Relaxed structures from a DFT study of the etch step (*Si)(*SiH)2SiF + H2O(g) → (*Si)(*SiH)SiF(OH) + *SiH2 (H2O breaking the Si-Si chain bond) on Si(110), with one H on each top Si atom

They can include metastable forms, forms that only their symmetry keeps from distorting, and reference structures, such as a clean host or a free molecule. Many lattices were held, and may come from another functional. Learned potentials proposed many of the starting structures, and made any amorphous part.

A slab (1 F, 25 H, 1 O and 60 Si atoms), relaxed in r2SCAN+rVV10 with the first 24 atoms held:
87
Lattice="11.531 0 0 0 10.8715 0 0 0 25" pbc="T T F"
H 0 0.874 6
H 3.844 0.874 6
H 7.687 0.874 6
H 1.922 3.203 6
H 5.766 3.203 6
H 9.609 3.203 6
H 0 6.309 6
H 3.844 6.309 6
H 7.687 6.309 6
H 1.922 8.639 6
H 5.766 8.639 6
H 9.609 8.639 6
Si 0 0 7.214
Si 3.844 0 7.214
Si 7.687 0 7.214
Si 1.922 4.077 7.214
Si 5.766 4.077 7.214
Si 9.609 4.077 7.214
Si 0 5.436 7.214
Si 3.844 5.436 7.214
Si 7.687 5.436 7.214
Si 1.922 9.513 7.214
Si 5.766 9.513 7.214
Si 9.609 9.513 7.214
Si -0.001 1.358 9.127
Si 3.843 1.358 9.128
Si 7.688 1.358 9.127
Si 1.921 2.716 9.128
Si 5.765 2.715 9.123
Si 9.609 2.716 9.125
Si 0 6.796 9.127
Si 3.843 6.797 9.125
Si 7.688 6.797 9.126
Si 1.921 8.154 9.127
Si 5.766 8.154 9.127
Si 9.609 8.154 9.128
Si 7.688 -0.001 11.045
Si 1.921 4.078 11.044
Si 5.766 4.084 11.032
Si 9.609 4.079 11.039
Si 0 5.437 11.044
Si 3.843 5.437 11.041
Si 7.689 5.437 11.042
Si 1.922 9.513 11.044
Si 5.767 9.51 11.048
Si 9.607 9.509 11.049
Si 3.845 10.869 11.046
Si 11.529 10.87 11.046
Si 5.766 2.718 12.944
Si -0.001 1.361 12.962
Si 3.843 1.359 12.963
Si 7.69 1.362 12.961
Si 1.922 2.719 12.963
Si 9.61 2.723 12.956
Si 3.847 6.8 12.955
Si 7.683 6.775 12.974
Si 11.529 6.795 12.963
Si 9.602 8.146 12.967
Si 1.92 8.153 12.961
Si 5.772 8.152 12.969
Si 5.757 4.103 14.841
Si 1.92 4.084 14.873
Si 9.615 4.078 14.873
Si 0 5.427 14.871
Si 3.833 5.438 14.87
Si 7.696 5.423 14.909
Si 1.925 9.52 14.868
Si 5.767 9.526 14.876
Si 9.607 9.522 14.871
Si 0.001 10.859 14.867
Si 3.844 10.865 14.874
Si 7.689 10.869 14.872
H 0.003 0.857 16.082
H 3.838 0.866 16.086
H 7.696 0.875 16.083
F 5.704 3.103 16.135
H 1.922 3.215 16.088
H 9.661 3.174 16.059
H 3.845 6.311 16.082
H 7.691 6.339 16.084
H 11.528 6.296 16.087
H 1.922 8.648 16.082
H 5.77 8.657 16.091
H 9.607 8.656 16.088
H 6.932 3.523 17.658
O 7.601 4.119 18.017
H 8.329 3.544 18.273

A slab (1 F, 25 H, 1 O and 60 Si atoms), relaxed in r2SCAN+rVV10 with the first 24 atoms held:
87
Lattice="11.531 0 0 0 10.8715 0 0 0 25" pbc="T T F"
H 0 0.874 6
H 3.844 0.874 6
H 7.687 0.874 6
H 1.922 3.203 6
H 5.766 3.203 6
H 9.609 3.203 6
H 0 6.309 6
H 3.844 6.309 6
H 7.687 6.309 6
H 1.922 8.639 6
H 5.766 8.639 6
H 9.609 8.639 6
Si 0 0 7.214
Si 3.844 0 7.214
Si 7.687 0 7.214
Si 1.922 4.077 7.214
Si 5.766 4.077 7.214
Si 9.609 4.077 7.214
Si 0 5.436 7.214
Si 3.844 5.436 7.214
Si 7.687 5.436 7.214
Si 1.922 9.513 7.214
Si 5.766 9.513 7.214
Si 9.609 9.513 7.214
Si -0.001 1.358 9.127
Si 3.843 1.358 9.127
Si 7.688 1.358 9.127
Si 1.921 2.716 9.127
Si 5.765 2.714 9.122
Si 9.609 2.717 9.126
Si 0 6.796 9.126
Si 3.843 6.798 9.125
Si 7.688 6.797 9.126
Si 1.921 8.154 9.127
Si 5.766 8.154 9.127
Si 9.61 8.154 9.128
Si 1.92 4.078 11.044
Si 5.766 4.085 11.031
Si 9.61 4.078 11.041
Si -0.001 5.437 11.044
Si 3.842 5.437 11.041
Si 7.689 5.437 11.042
Si 1.921 9.512 11.045
Si 5.767 9.511 11.048
Si 9.608 9.509 11.048
Si 3.844 10.869 11.045
Si 7.688 10.87 11.045
Si 11.529 10.87 11.046
Si 5.767 2.714 12.94
Si 3.841 1.36 12.961
Si 7.694 1.361 12.96
Si 11.528 1.36 12.962
Si 1.921 2.718 12.961
Si 9.611 2.726 12.961
Si 3.846 6.8 12.956
Si 7.684 6.78 12.971
Si 11.529 6.791 12.966
Si 9.605 8.147 12.968
Si 1.918 8.152 12.964
Si 5.77 8.152 12.968
Si 5.763 4.102 14.831
Si 1.919 4.083 14.871
Si 9.618 4.07 14.887
Si 3.835 5.433 14.868
Si 7.701 5.422 14.9
Si 11.53 5.424 14.876
Si 1.92 9.523 14.869
Si 5.765 9.529 14.872
Si 9.605 9.521 14.872
Si 3.841 10.866 14.871
Si 7.688 10.869 14.873
Si 11.528 10.862 14.87
H 3.837 0.867 16.084
H 7.693 0.873 16.084
H 11.527 0.861 16.084
F 5.724 3.11 16.136
H 1.925 3.211 16.085
H 9.641 3.174 16.077
H 0.006 6.299 16.087
H 3.853 6.301 16.085
H 7.68 6.323 16.088
H 1.921 8.652 16.083
H 5.762 8.661 16.088
H 9.606 8.653 16.088
H 7.042 3.374 17.553
O 7.793 3.808 17.979
H 7.458 4.085 18.836

A slab (1 F, 25 H, 1 O and 60 Si atoms), relaxed in r2SCAN+rVV10 with the first 24 atoms held:
87
Lattice="11.531 0 0 0 10.8715 0 0 0 25" pbc="T T F"
H 0 0.874 6
H 3.844 0.874 6
H 7.687 0.874 6
H 1.922 3.203 6
H 5.766 3.203 6
H 9.609 3.203 6
H 0 6.309 6
H 3.844 6.309 6
H 7.687 6.309 6
H 1.922 8.639 6
H 5.766 8.639 6
H 9.609 8.639 6
Si 0 0 7.214
Si 3.844 0 7.214
Si 7.687 0 7.214
Si 1.922 4.077 7.214
Si 5.766 4.077 7.214
Si 9.609 4.077 7.214
Si 0 5.436 7.214
Si 3.844 5.436 7.214
Si 7.687 5.436 7.214
Si 1.922 9.513 7.214
Si 5.766 9.513 7.214
Si 9.609 9.513 7.214
Si 0 1.359 9.127
Si 3.843 1.359 9.127
Si 7.688 1.359 9.127
Si 1.921 2.717 9.127
Si 5.765 2.715 9.123
Si 9.609 2.717 9.127
Si 0 6.796 9.127
Si 3.843 6.798 9.124
Si 7.688 6.797 9.125
Si 1.921 8.155 9.128
Si 5.765 8.155 9.127
Si 9.609 8.155 9.128
Si -0.001 0 11.046
Si 3.844 0.002 11.047
Si 7.686 0.001 11.047
Si 1.921 4.077 11.044
Si 5.765 4.084 11.034
Si 9.609 4.076 11.045
Si -0.001 5.436 11.044
Si 3.842 5.436 11.039
Si 7.689 5.436 11.041
Si 1.922 9.514 11.046
Si 5.765 9.514 11.046
Si 9.608 9.513 11.046
Si 0 1.359 12.963
Si 3.844 1.363 12.966
Si 7.686 1.361 12.966
Si 1.921 2.719 12.963
Si 5.765 2.726 12.951
Si 9.608 2.718 12.965
Si 3.847 6.795 12.954
Si 7.684 6.791 12.961
Si 11.53 6.794 12.962
Si 1.921 8.151 12.963
Si 5.767 8.155 12.966
Si 9.607 8.151 12.964
Si 1.917 4.086 14.871
Si 5.766 4.111 14.852
Si 9.607 4.084 14.874
Si 3.832 5.439 14.875
Si 7.695 5.441 14.889
Si 11.527 5.426 14.871
Si 1.926 9.52 14.869
Si 5.766 9.521 14.877
Si 9.608 9.522 14.87
Si 0.002 10.859 14.869
Si 3.845 10.865 14.874
Si 7.687 10.865 14.876
H 0.003 0.859 16.083
H 3.837 0.864 16.088
H 7.692 0.866 16.088
F 5.757 3.093 16.132
H 1.916 3.215 16.086
H 9.614 3.21 16.086
H 3.815 6.332 16.071
H 7.703 6.329 16.086
H 11.526 6.301 16.083
H 1.931 8.648 16.084
H 5.765 8.645 16.088
H 9.615 8.652 16.084
H 5.668 4.24 17.834
O 5.78 5.172 18.054
H 4.933 5.441 18.421

A slab (1 F, 25 H, 1 O and 60 Si atoms), relaxed in r2SCAN+rVV10 with the first 24 atoms held:
87
Lattice="11.531 0 0 0 10.8715 0 0 0 25" pbc="T T F"
H 0 0.874 6
H 3.844 0.874 6
H 7.687 0.874 6
H 1.922 3.203 6
H 5.766 3.203 6
H 9.609 3.203 6
H 0 6.309 6
H 3.844 6.309 6
H 7.687 6.309 6
H 1.922 8.639 6
H 5.766 8.639 6
H 9.609 8.639 6
Si 0 0 7.214
Si 3.844 0 7.214
Si 7.687 0 7.214
Si 1.922 4.077 7.214
Si 5.766 4.077 7.214
Si 9.609 4.077 7.214
Si 0 5.436 7.214
Si 3.844 5.436 7.214
Si 7.687 5.436 7.214
Si 1.922 9.513 7.214
Si 5.766 9.513 7.214
Si 9.609 9.513 7.214
Si 0 1.358 9.127
Si 3.844 1.358 9.127
Si 7.688 1.358 9.127
Si 1.922 2.716 9.127
Si 5.766 2.715 9.123
Si 9.61 2.716 9.127
Si 0 6.796 9.127
Si 3.844 6.797 9.124
Si 7.688 6.797 9.125
Si 1.922 8.155 9.128
Si 5.766 8.154 9.127
Si 9.61 8.155 9.128
Si 3.846 0.001 11.047
Si 7.687 0.001 11.047
Si 1.922 4.075 11.044
Si 5.767 4.082 11.034
Si 9.61 4.075 11.044
Si 0 5.434 11.044
Si 3.843 5.434 11.038
Si 7.69 5.435 11.038
Si 1.923 9.513 11.046
Si 5.767 9.513 11.046
Si 9.608 9.512 11.047
Si 0 10.87 11.046
Si 0 1.358 12.963
Si 3.847 1.363 12.966
Si 7.687 1.361 12.966
Si 1.922 2.716 12.962
Si 5.768 2.728 12.954
Si 9.609 2.718 12.964
Si 0 6.792 12.962
Si 3.848 6.792 12.953
Si 7.685 6.786 12.959
Si 1.923 8.149 12.961
Si 9.608 8.148 12.963
Si 5.768 8.152 12.963
Si 1.922 4.084 14.869
Si 5.769 4.11 14.86
Si 9.611 4.083 14.875
Si 0.001 5.425 14.872
Si 3.836 5.437 14.874
Si 7.699 5.44 14.889
Si 1.925 9.518 14.868
Si 5.766 9.519 14.873
Si 9.607 9.516 14.87
Si 0 10.855 14.867
Si 3.845 10.862 14.872
Si 7.688 10.862 14.874
H 0.002 0.853 16.082
H 3.837 0.858 16.087
H 7.693 0.861 16.087
F 5.752 3.09 16.136
H 1.923 3.214 16.085
H 9.619 3.208 16.085
H 0.004 6.298 16.084
H 3.812 6.333 16.068
H 7.719 6.338 16.076
H 1.93 8.647 16.084
H 5.765 8.644 16.085
H 9.605 8.646 16.085
H 5.669 4.287 17.864
O 5.863 5.222 17.995
H 5.066 5.586 18.393

A slab (1 F, 25 H, 1 O and 60 Si atoms), relaxed in r2SCAN+rVV10 with the first 24 atoms held:
87
Lattice="11.531 0 0 0 10.8715 0 0 0 25" pbc="T T F"
H 0 0.874 6
H 3.844 0.874 6
H 7.687 0.874 6
H 1.922 3.203 6
H 5.766 3.203 6
H 9.609 3.203 6
H 0 6.309 6
H 3.844 6.309 6
H 7.687 6.309 6
H 1.922 8.639 6
H 5.766 8.639 6
H 9.609 8.639 6
Si 0 0 7.214
Si 3.844 0 7.214
Si 7.687 0 7.214
Si 1.922 4.077 7.214
Si 5.766 4.077 7.214
Si 9.609 4.077 7.214
Si 0 5.436 7.214
Si 3.844 5.436 7.214
Si 7.687 5.436 7.214
Si 1.922 9.513 7.214
Si 5.766 9.513 7.214
Si 9.609 9.513 7.214
Si 3.843 1.358 9.127
Si 7.688 1.359 9.127
Si 11.53 1.358 9.127
Si 1.921 2.716 9.128
Si 5.765 2.714 9.123
Si 9.609 2.717 9.126
Si 0 6.796 9.127
Si 3.843 6.797 9.125
Si 7.688 6.797 9.125
Si 1.921 8.155 9.127
Si 5.766 8.155 9.127
Si 9.61 8.154 9.128
Si 3.844 0 11.046
Si 7.688 0 11.046
Si 11.529 0 11.046
Si 1.921 4.077 11.044
Si 5.766 4.083 11.032
Si 9.609 4.077 11.042
Si -0.001 5.436 11.044
Si 3.842 5.436 11.04
Si 7.689 5.436 11.039
Si 1.921 9.514 11.044
Si 5.767 9.513 11.047
Si 9.608 9.51 11.048
Si 5.768 2.718 12.946
Si 3.843 1.36 12.964
Si 7.693 1.363 12.963
Si 11.529 1.361 12.964
Si 1.921 2.719 12.964
Si 9.61 2.727 12.965
Si 3.846 6.8 12.953
Si 7.683 6.779 12.965
Si 11.53 6.793 12.963
Si 9.604 8.146 12.965
Si 1.92 8.152 12.959
Si 5.771 8.153 12.965
Si 5.758 4.109 14.838
Si 1.919 4.085 14.873
Si 9.612 4.085 14.883
Si -0.001 5.428 14.875
Si 3.832 5.44 14.868
Si 7.694 5.434 14.903
Si 1.925 9.517 14.867
Si 5.767 9.523 14.874
Si 9.608 9.516 14.872
Si 0.002 10.855 14.866
Si 3.844 10.863 14.873
Si 7.69 10.864 14.871
H 0.012 0.851 16.082
H 3.837 0.862 16.086
H 7.694 0.867 16.084
F 5.714 3.122 16.144
H 1.925 3.216 16.088
H 9.642 3.187 16.075
H 0.004 6.303 16.086
H 3.845 6.313 16.081
H 7.68 6.352 16.075
H 1.923 8.645 16.08
H 9.606 8.647 16.088
H 5.768 8.653 16.088
H 6.911 3.6 17.632
O 7.591 4.162 18.025
H 8.253 3.546 18.352

A slab (1 F, 25 H, 1 O and 60 Si atoms), relaxed in r2SCAN+rVV10 with the first 24 atoms held:
87
Lattice="11.531 0 0 0 10.8715 0 0 0 25" pbc="T T F"
H 0 0.874 6
H 3.844 0.874 6
H 7.687 0.874 6
H 1.922 3.203 6
H 5.766 3.203 6
H 9.609 3.203 6
H 0 6.309 6
H 3.844 6.309 6
H 7.687 6.309 6
H 1.922 8.639 6
H 5.766 8.639 6
H 9.609 8.639 6
Si 0 0 7.214
Si 3.844 0 7.214
Si 7.687 0 7.214
Si 1.922 4.077 7.214
Si 5.766 4.077 7.214
Si 9.609 4.077 7.214
Si 0 5.436 7.214
Si 3.844 5.436 7.214
Si 7.687 5.436 7.214
Si 1.922 9.513 7.214
Si 5.766 9.513 7.214
Si 9.609 9.513 7.214
Si 0.015 1.374 9.114
Si 3.846 1.362 9.133
Si 7.678 1.366 9.123
Si 1.931 2.724 9.125
Si 9.608 2.708 9.12
Si 3.845 6.786 9.135
Si 7.679 6.791 9.122
Si 11.527 6.791 9.121
Si 1.92 8.144 9.119
Si 5.76 8.154 9.126
Si 9.606 8.152 9.123
Si 5.765 2.731 9.154
Si 0.02 0.028 11.028
Si 7.672 0.015 11.042
Si 9.601 4.06 11.036
Si 7.69 5.427 11.037
Si 11.523 5.41 11.022
Si 1.918 9.502 11.03
Si 5.75 9.525 11.034
Si 9.625 9.576 10.992
Si 3.824 0 11.05
Si 1.922 4.061 11.058
Si 5.76 4.06 11.118
Si 3.845 5.416 11.055
Si 7.774 6.916 12.844
Si 11.519 6.795 12.905
Si 1.928 8.1 12.916
Si 5.781 8.149 12.931
Si 9.673 8.243 12.89
Si 3.802 1.299 13.011
Si 7.663 1.348 12.985
Si 11.52 1.361 12.968
Si 1.91 2.717 12.995
Si 9.584 2.71 12.964
Si 3.873 6.764 12.973
Si 5.717 2.669 13.052
H 6.505 4.983 14.4
Si 9.579 4.108 14.848
Si 11.476 5.468 14.827
Si 7.82 5.625 14.754
Si 1.871 9.416 14.83
Si 1.846 4.129 14.88
Si 3.782 5.453 14.929
Si 5.763 9.466 14.861
Si 9.612 9.522 14.855
Si 3.791 10.724 14.886
Si 0.01 10.843 14.862
Si 7.67 10.831 14.876
Si 5.355 3.714 15.167
F 4.375 2.644 15.924
H 11.463 6.349 16.035
H 7.616 6.402 16.002
H 1.824 8.539 16.039
H 9.621 8.594 16.027
H 0.059 0.829 16.085
H 7.666 0.826 16.095
H 1.772 3.286 16.108
H 9.546 3.299 16.099
H 3.758 6.359 16.118
H 5.796 8.569 16.057
H 3.711 0.543 16.195
O 6.565 3.716 16.31
H 6.397 3.095 17.026

A slab (1 F, 25 H, 1 O and 60 Si atoms), relaxed in r2SCAN+rVV10 with the first 24 atoms held:
87
Lattice="11.531 0 0 0 10.8715 0 0 0 25" pbc="T T F"
H 0 0.874 6
H 3.844 0.874 6
H 7.687 0.874 6
H 1.922 3.203 6
H 5.766 3.203 6
H 9.609 3.203 6
H 0 6.309 6
H 3.844 6.309 6
H 7.687 6.309 6
H 1.922 8.639 6
H 5.766 8.639 6
H 9.609 8.639 6
Si 0 0 7.214
Si 3.844 0 7.214
Si 7.687 0 7.214
Si 1.922 4.077 7.214
Si 5.766 4.077 7.214
Si 9.609 4.077 7.214
Si 0 5.436 7.214
Si 3.844 5.436 7.214
Si 7.687 5.436 7.214
Si 1.922 9.513 7.214
Si 5.766 9.513 7.214
Si 9.609 9.513 7.214
Si 0.017 1.373 9.114
Si 3.845 1.362 9.134
Si 7.677 1.366 9.123
Si 1.932 2.726 9.127
Si 9.609 2.705 9.116
Si -0.001 6.792 9.121
Si 3.845 6.785 9.137
Si 7.68 6.794 9.119
Si 1.922 8.147 9.122
Si 5.758 8.154 9.125
Si 9.608 8.153 9.122
Si 5.764 2.73 9.154
Si 0.025 0.03 11.031
Si 7.671 0.016 11.041
Si 9.605 4.058 11.03
Si 7.691 5.418 11.024
Si 11.526 5.409 11.021
Si 1.924 9.503 11.037
Si 5.747 9.528 11.03
Si 9.627 9.582 10.987
Si 3.826 0.01 11.06
Si 1.926 4.059 11.062
Si 5.76 4.06 11.118
Si 3.846 5.417 11.058
Si 7.765 6.922 12.81
Si 11.515 6.801 12.898
Si 1.932 8.096 12.922
Si 5.777 8.151 12.924
Si 9.671 8.247 12.882
Si 3.816 1.309 13.029
Si 7.663 1.34 12.989
Si 11.529 1.368 12.97
Si 1.917 2.726 13.008
Si 9.58 2.701 12.953
Si 3.878 6.755 12.982
Si 5.738 2.688 13.066
Si 9.565 4.127 14.814
H 6.478 5.235 14.846
Si 11.467 5.485 14.825
Si 7.884 5.747 14.78
Si 1.88 9.418 14.833
Si 9.624 9.525 14.849
Si 1.835 4.146 14.893
Si 5.779 9.454 14.86
Si 3.81 10.711 14.897
Si 0.019 10.846 14.858
Si 7.68 10.826 14.884
Si 3.79 5.452 14.951
Si 5.295 3.641 15.222
F 4.183 2.627 15.822
H 11.425 6.362 16.033
H 8.016 6.616 15.983
H 1.824 8.541 16.042
H 5.813 8.546 16.047
H 9.65 8.605 16.024
H 0.057 0.83 16.083
H 7.674 0.818 16.102
H 1.719 3.315 16.123
H 9.488 3.333 16.082
H 3.774 6.376 16.125
H 3.75 0.496 16.224
H 7.283 3.702 16.345
O 6.374 3.406 16.44
